Relaxed structures: P4/mmm TiAlN2(001) [rock salt (100)] on Fm-3m Ca(100)

9 cells of TiAlN2(001) on 5 of Ca(100), with [010] along [01-3]; the film is strained by +0.1% and +0.1% in the plane and +0.2% along its normal. The learned potential PET-MAD placed the film on the substrate, for up to three pairs of terminations. DFT then relaxed up to 6 Å on each side of the interface, with the rest of the substrate held and the rest of the film rigid, and the same atoms of each slab alone.

The interface (27 Al, 25 Ca, 54 N and 27 Ti atoms), relaxed in r2SCAN+rVV10:
133
Lattice="3.928 7.8559 0 -7.8559 3.928 0 0 0 38.4" pbc="T T F"
Ca -3.929 3.919 7.201
Ca -0.001 3.919 7.201
Ca -3.929 7.847 7.201
Ca -0.001 7.847 7.201
Ca -3.929 11.775 7.201
Ca -1.967 1.96 9.885
Ca -5.895 5.888 9.885
Ca -1.967 5.888 9.885
Ca 1.961 5.888 9.885
Ca -1.967 9.816 9.885
Ca 0 0 12.645
Ca -3.928 3.928 12.645
Ca 0 3.928 12.645
Ca -3.928 7.856 12.645
Ca 0 7.856 12.645
Ca -5.916 5.884 15.255
Ca -1.984 5.841 15.413
Ca 2.004 5.856 15.372
Ca -1.892 9.879 15.4
Ca -2.031 1.983 15.535
Ca -4.243 4.567 18.231
Ca -0.151 7.237 18.244
Ca 3.679 7.93 18.223
Ca -3.518 8.187 18.222
Ca 0.674 3.41 18.317
Al -2.389 6.1 20.267
Al -6.281 4.937 20.547
N -0.47 0.335 20.726
N 0.821 3.033 20.735
N -4.324 5.488 20.736
N -0.392 6.938 20.717
N -3.084 8.261 20.717
N -3.072 1.671 20.834
Al -1.162 2.339 20.816
N -5.64 2.966 20.805
N -1.762 4.249 20.796
N 2.158 5.617 20.814
Al -5.048 7.585 20.812
Al 0.213 4.98 20.923
Al 1.543 7.556 20.891
Al -1.104 8.919 20.856
Al -3.711 10.163 20.869
Al -3.699 3.568 21.029
Ti 0.856 2.895 22.837
Ti -4.343 5.621 22.827
Ti -3.026 8.129 22.819
Ti -0.409 0.387 22.852
Ti -3.021 1.602 22.923
N -1.118 2.345 22.905
Ti -5.746 3.03 22.887
Ti -1.753 4.363 22.894
N -6.306 4.944 22.914
N 0.223 4.935 22.918
Ti 2.188 5.622 22.89
Ti -0.517 6.903 22.859
N 1.516 7.542 22.933
N -5.038 7.567 22.86
N -1.095 8.895 22.91
N -3.714 10.155 22.91
N -3.714 3.607 22.975
N -2.418 6.234 22.995
N -0.44 0.357 24.991
N -3.059 1.657 25.011
Al -1.09 2.324 24.974
N -5.687 2.972 25.005
N 0.869 2.972 24.986
Al -3.72 3.632 24.962
N -1.744 4.277 25.01
Al -6.329 4.947 24.984
Al 0.215 4.934 24.96
N -4.381 5.599 24.997
N 2.178 5.587 25.001
Al -2.416 6.252 25.003
N -0.441 6.906 24.996
Al 1.52 7.55 24.982
Al -5.025 7.551 24.952
N -3.068 8.213 24.989
Al -1.11 8.865 24.962
Al -3.714 10.166 24.965
Ti -0.443 0.355 27.085
Ti -3.062 1.664 27.085
N -1.098 2.318 27.085
Ti -5.681 2.973 27.085
Ti 0.866 2.973 27.085
N -3.717 3.628 27.085
Ti -1.753 4.282 27.085
N -6.335 4.937 27.085
N 0.211 4.937 27.085
Ti -4.371 5.592 27.085
Ti 2.175 5.592 27.085
N -2.407 6.247 27.085
Ti -0.443 6.901 27.085
N -5.026 7.556 27.085
N 1.521 7.556 27.085
Ti -3.062 8.21 27.085
N -1.098 8.865 27.085
N -3.717 10.175 27.085
N -0.445 0.355 29.161
N -3.063 1.665 29.161
Al -1.097 2.319 29.162
N -5.682 2.974 29.161
N 0.865 2.974 29.161
Al -3.716 3.628 29.162
N -1.754 4.283 29.161
Al -6.335 4.938 29.162
Al 0.212 4.938 29.162
N -4.373 5.593 29.161
N 2.174 5.592 29.161
Al -2.407 6.247 29.162
N -0.445 6.902 29.161
Al -5.025 7.556 29.162
Al 1.521 7.556 29.162
N -3.063 8.211 29.161
Al -1.097 8.866 29.162
Al -3.716 10.175 29.162
Ti -0.448 0.354 31.167
Ti -3.067 1.663 31.167
N -1.103 2.318 31.215
Ti -5.685 2.972 31.167
Ti 0.861 2.972 31.167
N -3.721 3.628 31.215
Ti -1.757 4.282 31.167
N -6.34 4.937 31.215
N 0.207 4.937 31.215
Ti -4.376 5.591 31.167
Ti 2.171 5.591 31.167
N -2.412 6.246 31.215
Ti -0.448 6.9 31.167
N -5.031 7.556 31.215
N 1.516 7.556 31.215
Ti -3.067 8.21 31.167
N -1.103 8.865 31.215
N -3.721 10.174 31.215

The strained slab of P4/mmm TiAlN2(001) [rock salt (100)] alone (27 Al, 54 N and 27 Ti atoms), relaxed in r2SCAN+rVV10:
108
Lattice="3.928 7.8559 0 -7.8559 3.928 0 0 0 24" pbc="T T F"
N -0.442 0.345 6.735
N -3.06 1.655 6.735
N -5.679 2.964 6.735
N 0.868 2.964 6.735
N -1.751 4.273 6.735
N -4.37 5.583 6.735
N 2.177 5.583 6.735
N -0.442 6.892 6.735
N -3.06 8.201 6.735
Al -1.096 2.309 6.842
Al -3.715 3.619 6.842
Al -6.333 4.928 6.842
Al 0.213 4.928 6.842
Al -2.405 6.237 6.842
Al -5.024 7.547 6.842
Al 1.522 7.547 6.842
Al -1.096 8.856 6.842
Al -3.715 10.165 6.842
Ti -0.441 0.345 8.894
Ti -3.06 1.655 8.894
N -1.096 2.309 8.899
Ti -5.678 2.964 8.894
Ti 0.868 2.964 8.894
N -3.715 3.619 8.899
Ti -1.75 4.273 8.894
N -6.333 4.928 8.899
N 0.213 4.928 8.899
Ti -4.369 5.582 8.894
Ti 2.177 5.582 8.894
N -2.405 6.237 8.899
Ti -0.441 6.892 8.894
N -5.024 7.546 8.899
N 1.523 7.547 8.899
Ti -3.06 8.201 8.894
N -1.096 8.856 8.899
N -3.715 10.165 8.899
N -0.441 0.345 11.006
N -3.06 1.654 11.006
Al -1.096 2.309 10.992
N -5.679 2.964 11.006
N 0.868 2.964 11.006
Al -3.714 3.618 10.992
N -1.751 4.273 11.006
Al -6.333 4.928 10.992
Al 0.214 4.928 10.992
N -4.369 5.582 11.006
N 2.177 5.582 11.006
Al -2.405 6.237 10.992
N -0.441 6.892 11.006
Al -5.024 7.546 10.992
Al 1.523 7.546 10.992
N -3.06 8.201 11.006
Al -1.096 8.856 10.992
Al -3.714 10.165 10.992
Ti -0.441 0.345 13.092
Ti -3.06 1.654 13.092
N -1.096 2.309 13.092
Ti -5.678 2.963 13.092
Ti 0.868 2.963 13.092
N -3.714 3.618 13.092
Ti -1.75 4.273 13.092
N -6.333 4.927 13.092
N 0.213 4.927 13.092
Ti -4.369 5.582 13.092
Ti 2.177 5.582 13.092
N -2.405 6.237 13.092
Ti -0.441 6.891 13.092
N -5.024 7.546 13.092
N 1.523 7.546 13.092
Ti -3.06 8.201 13.092
N -1.096 8.855 13.092
N -3.714 10.165 13.092
N -0.442 0.345 15.168
N -3.061 1.655 15.168
Al -1.095 2.309 15.169
N -5.68 2.964 15.168
N 0.867 2.964 15.168
Al -3.714 3.619 15.169
N -1.752 4.273 15.168
Al -6.332 4.928 15.169
Al 0.214 4.928 15.169
N -4.37 5.583 15.168
N 2.176 5.583 15.168
Al -2.404 6.237 15.169
N -0.442 6.892 15.168
Al -5.023 7.546 15.169
Al 1.524 7.546 15.169
N -3.061 8.201 15.168
Al -1.095 8.856 15.169
Al -3.714 10.165 15.169
Ti -0.446 0.344 17.174
Ti -3.064 1.653 17.174
N -1.101 2.308 17.221
Ti -5.683 2.963 17.174
Ti 0.864 2.963 17.174
N -3.719 3.618 17.221
Ti -1.755 4.272 17.174
N -6.338 4.927 17.221
N 0.209 4.927 17.221
Ti -4.374 5.581 17.174
Ti 2.173 5.581 17.174
N -2.41 6.236 17.221
Ti -0.446 6.891 17.174
N -5.029 7.546 17.221
N 1.518 7.546 17.221
Ti -3.064 8.2 17.174
N -1.101 8.855 17.221
N -3.719 10.164 17.221

The strained slab of P4/mmm TiAlN2(001) [rock salt (100)] alone (27 Al, 54 N and 27 Ti atoms), relaxed in r2SCAN+rVV10:
108
Lattice="3.928 7.8559 0 -7.8559 3.928 0 0 0 24" pbc="T T F"
N -0.627 1.948 6.728
N -3.245 3.257 6.728
N -5.864 4.566 6.728
N 0.683 4.566 6.728
N -1.936 5.876 6.728
N -4.555 7.185 6.728
N 1.992 7.185 6.728
N -0.627 8.494 6.728
N -3.245 9.804 6.728
Ti -1.281 3.912 6.764
Ti -3.9 5.221 6.764
Ti -6.519 6.53 6.764
Ti 0.028 6.53 6.764
Ti -2.591 7.84 6.764
Ti -5.209 9.149 6.764
Ti 1.337 9.149 6.764
Ti -1.281 10.458 6.764
Ti -3.9 11.768 6.764
Al -0.627 1.948 8.812
Al -3.245 3.257 8.812
N -1.281 3.912 8.803
Al -5.864 4.566 8.812
Al 0.683 4.566 8.812
N -3.9 5.221 8.803
Al -1.936 5.876 8.812
N -6.519 6.53 8.803
N 0.028 6.53 8.803
Al -4.555 7.185 8.812
Al 1.992 7.185 8.812
N -2.591 7.84 8.803
Al -0.627 8.495 8.812
N -5.209 9.149 8.803
N 1.337 9.149 8.803
Al -3.245 9.804 8.812
N -1.281 10.459 8.803
N -3.9 11.768 8.803
N -0.627 1.948 10.896
N -3.245 3.257 10.896
Ti -1.281 3.912 10.902
N -5.864 4.566 10.896
N 0.683 4.566 10.896
Ti -3.9 5.221 10.902
N -1.936 5.876 10.896
Ti -6.519 6.53 10.902
Ti 0.028 6.53 10.902
N -4.555 7.185 10.896
N 1.992 7.185 10.896
Ti -2.591 7.84 10.902
N -0.627 8.494 10.896
Ti -5.209 9.149 10.902
Ti 1.337 9.149 10.902
N -3.245 9.804 10.896
Ti -1.281 10.458 10.902
Ti -3.9 11.768 10.902
Al -0.627 1.948 12.987
Al -3.245 3.257 12.987
N -1.281 3.912 12.987
Al -5.864 4.566 12.987
Al 0.683 4.566 12.987
N -3.9 5.221 12.987
Al -1.936 5.876 12.987
N -6.519 6.53 12.987
N 0.028 6.53 12.987
Al -4.555 7.185 12.987
Al 1.992 7.185 12.987
N -2.591 7.84 12.987
Al -0.627 8.494 12.987
N -5.209 9.149 12.987
N 1.337 9.149 12.987
Al -3.245 9.804 12.987
N -1.281 10.458 12.987
N -3.9 11.768 12.987
N -0.627 1.948 15.062
N -3.246 3.257 15.062
Ti -1.281 3.912 15.068
N -5.864 4.566 15.062
N 0.682 4.566 15.062
Ti -3.9 5.221 15.068
N -1.936 5.875 15.062
Ti -6.518 6.53 15.068
Ti 0.028 6.53 15.068
N -4.555 7.185 15.062
N 1.992 7.185 15.062
Ti -2.59 7.84 15.068
N -0.627 8.494 15.062
Ti -5.209 9.149 15.068
Ti 1.338 9.149 15.068
N -3.246 9.803 15.062
Ti -1.281 10.458 15.068
Ti -3.9 11.768 15.068
Al -0.626 1.95 17.138
Al -3.244 3.26 17.138
Al -5.863 4.569 17.138
Al 0.684 4.569 17.138
Al -1.935 5.878 17.138
Al -4.554 7.188 17.138
Al 1.993 7.188 17.138
Al -0.626 8.497 17.138
Al -3.244 9.806 17.138
N -1.286 3.914 17.224
N -3.905 5.223 17.224
N -6.524 6.532 17.224
N 0.023 6.532 17.224
N -2.596 7.842 17.224
N -5.214 9.151 17.224
N 1.332 9.151 17.224
N -1.286 10.46 17.224
N -3.905 11.77 17.224
